Relaxed structures from a DFT study of the reaction H* → H(g) (desorption of a radical) at a surface Ga atom on otherwise clean GaSb(110)

They can include metastable forms and reference structures, such as a clean host or a free molecule. Learned potentials proposed many of the starting structures, and made any amorphous part.

A slab (Ga30H13Sb30, net moment 1 μB), relaxed in r2SCAN+rVV10 with the first 24 atoms held:
73
Lattice="12.9505 0 0 0 12.2098 0 0 0 25" pbc="T T F"
H 2.158 3.586 6
H 6.475 3.586 6
H 10.792 3.586 6
H 2.158 9.691 6
H 6.475 9.691 6
H 10.792 9.691 6
H 0 0.906 6.123
H 4.317 0.906 6.123
H 8.634 0.906 6.123
H 0 7.011 6.123
H 4.317 7.011 6.123
H 8.634 7.011 6.123
Ga 0 0 7.404
Ga 4.317 0 7.404
Ga 8.634 0 7.404
Sb 2.158 4.579 7.404
Sb 6.475 4.579 7.404
Sb 10.792 4.579 7.404
Ga 0 6.105 7.404
Ga 4.317 6.105 7.404
Ga 8.634 6.105 7.404
Sb 2.158 10.684 7.404
Sb 6.475 10.684 7.404
Sb 10.792 10.684 7.404
Ga 2.158 2.982 9.523
Ga 6.476 2.981 9.522
Ga 10.792 2.98 9.526
Ga 2.162 9.084 9.525
Ga 6.471 9.084 9.525
Ga 10.792 9.084 9.523
Sb 0.001 1.448 9.573
Sb 8.632 1.447 9.573
Sb 4.317 1.45 9.573
Sb 4.317 7.55 9.577
Sb 0.001 7.557 9.573
Sb 8.632 7.558 9.573
Sb 2.16 4.493 11.696
Sb 6.473 4.494 11.694
Sb 10.792 4.493 11.706
Ga 0.003 6.03 11.716
Ga 4.316 6.03 11.726
Ga 8.631 6.03 11.716
Sb 2.165 10.587 11.711
Sb 6.469 10.587 11.712
Sb 10.792 10.597 11.704
Ga 0.005 12.132 11.716
Ga 4.317 12.139 11.719
Ga 8.629 12.132 11.716
Sb 0.02 1.496 13.839
Sb 4.316 1.504 13.846
Sb 8.614 1.497 13.839
Ga 10.792 3.013 13.933
Sb 4.317 7.496 13.887
Sb 0.01 7.59 13.852
Sb 8.624 7.591 13.851
Ga 2.204 9.096 13.938
Ga 6.429 9.096 13.938
Ga 10.793 9.123 13.934
Ga 2.167 3.071 13.961
Ga 6.465 3.069 13.959
Ga 0.009 5.581 15.546
Ga 8.63 5.582 15.545
Ga 0.011 11.692 15.503
Ga 4.317 11.699 15.514
Ga 8.622 11.692 15.503
Ga 4.311 6.013 16.093
Sb 2.204 4.378 16.239
Sb 6.427 4.388 16.228
Sb 10.794 4.297 16.268
Sb 2.163 10.4 16.269
Sb 6.47 10.401 16.269
Sb 10.792 10.421 16.262
H 4.315 6.987 17.312
